Relaxed surfaces of Mg3B4 (R-3m)

Miller indices refer to the conventional cell with roughly a = 3.1 Å, c = 28.8 Å. A slab's termination, or an adsorbate's site, needn't be the most stable one. Unless it was free, the lattice is the bulk crystal's, which may come from another functional.

A (0001) slab (4 B and 3 Mg atoms), relaxed in r2SCAN:
7
Lattice="3.1041 0 0 -1.5521 2.6883 0 0 0 21.0876" pbc="T T F"
Mg 0 0 7.161
B 1.552 0.896 8.809
B 0 1.792 8.811
Mg 0 0 10.544
B 1.552 0.896 12.276
B 0 1.792 12.278
Mg 0 0 13.927

A (0001) slab with H added as an adsorbate (16 B, 1 H and 12 Mg atoms), relaxed in r2SCAN with the first 16 atoms held:
29
Lattice="6.2083 0 0 -3.1041 5.3765 0 0 0 21.0876" pbc="T T F"
Mg 0 0 5.911
Mg 3.104 0 5.911
Mg -1.552 2.688 5.911
Mg 1.552 2.688 5.911
B 1.552 0.896 7.559
B 4.656 0.896 7.559
B 0 1.792 7.561
B 3.104 1.792 7.561
B 0 3.584 7.559
B 3.104 3.584 7.559
B -1.552 4.48 7.561
B 1.552 4.48 7.561
Mg 0 0 9.294
Mg 3.104 0 9.294
Mg -1.552 2.688 9.294
Mg 1.552 2.688 9.294
B 1.552 0.887 11.026
B 4.656 0.896 11.026
B -0.009 1.787 11.043
B 3.113 1.787 11.043
B -0.007 3.589 11.026
B 3.112 3.589 11.026
B -1.552 4.48 10.98
B 1.552 4.491 11.043
Mg -1.552 2.739 12.709
Mg 1.552 2.688 12.656
Mg -3.061 5.351 12.709
Mg -0.044 5.351 12.709
H -1.552 4.48 13.745

A (0001) slab with H added as an adsorbate (16 B, 1 H and 12 Mg atoms), relaxed in r2SCAN with the first 16 atoms held:
29
Lattice="6.2083 0 0 -3.1041 5.3765 0 0 0 21.0876" pbc="T T F"
Mg 0 0 5.911
Mg 3.104 0 5.911
Mg -1.552 2.688 5.911
Mg 1.552 2.688 5.911
B 1.552 0.896 7.559
B 4.656 0.896 7.559
B 0 1.792 7.561
B 3.104 1.792 7.561
B 0 3.584 7.559
B 3.104 3.584 7.559
B -1.552 4.48 7.561
B 1.552 4.48 7.561
Mg 0 0 9.294
Mg 3.104 0 9.294
Mg -1.552 2.688 9.294
Mg 1.552 2.688 9.294
B 1.544 0.888 11.039
B 4.664 0.9 11.027
B -0.008 1.788 11.026
B 3.112 1.8 11.038
B -0.011 3.582 11.039
B 3.101 3.583 10.995
B -1.549 4.482 10.994
B 1.562 4.483 11.038
Mg 3.11 0.003 12.675
Mg -1.572 2.722 12.697
Mg 1.546 2.685 12.676
Mg -3.084 5.342 12.697
H -2.318 4.038 13.858

A (0001) slab with CH3 added as an adsorbate (16 B, 1 C, 3 H and 12 Mg atoms), relaxed in r2SCAN with the first 16 atoms held:
32
Lattice="6.2083 0 0 -3.1041 5.3765 0 0 0 21.0876" pbc="T T F"
Mg 0 0 5.911
Mg 3.104 0 5.911
Mg -1.552 2.688 5.911
Mg 1.552 2.688 5.911
B 1.552 0.896 7.559
B 4.656 0.896 7.559
B 0 1.792 7.561
B 3.104 1.792 7.561
B 0 3.584 7.559
B 3.104 3.584 7.559
B -1.552 4.48 7.561
B 1.552 4.48 7.561
Mg 0 0 9.294
Mg 3.104 0 9.294
Mg -1.552 2.688 9.294
Mg 1.552 2.688 9.294
B 1.552 0.887 11.022
B 4.656 0.896 11.044
B -0.008 1.788 11.043
B 3.112 1.788 11.043
B -0.008 3.589 11.022
B 3.112 3.589 11.022
B -1.552 4.48 10.977
B 1.552 4.49 11.043
Mg 1.552 2.688 12.622
Mg -1.552 2.758 12.675
Mg -3.043 5.341 12.675
Mg -0.061 5.341 12.675
C -1.552 4.48 14.376
H -1.552 3.491 14.865
H -2.409 4.975 14.865
H -0.695 4.976 14.865

A (0001) slab with CH3 added as an adsorbate (16 B, 1 C, 3 H and 12 Mg atoms), relaxed in r2SCAN with the first 16 atoms held:
32
Lattice="6.2083 0 0 -3.1041 5.3765 0 0 0 21.0876" pbc="T T F"
Mg 0 0 5.911
Mg 3.104 0 5.911
Mg -1.552 2.688 5.911
Mg 1.552 2.688 5.911
B 1.552 0.896 7.559
B 4.656 0.896 7.559
B 0 1.792 7.561
B 3.104 1.792 7.561
B 0 3.584 7.559
B 3.104 3.584 7.559
B -1.552 4.48 7.561
B 1.552 4.48 7.561
Mg 0 0 9.294
Mg 3.104 0 9.294
Mg -1.552 2.688 9.294
Mg 1.552 2.688 9.294
B 1.548 0.894 11.026
B 4.66 0.894 11.026
B 0 1.788 11.021
B 3.104 1.792 11.04
B 0 3.584 11.019
B 3.104 3.589 11.026
B -1.556 4.483 11.021
B 1.556 4.483 11.021
Mg 0 0 12.646
Mg -1.541 2.695 12.64
Mg 1.541 2.695 12.64
Mg 0 5.363 12.64
C 0 0 14.796
H 0.876 0.506 15.216
H 5.332 0.506 15.216
H 3.104 4.365 15.216
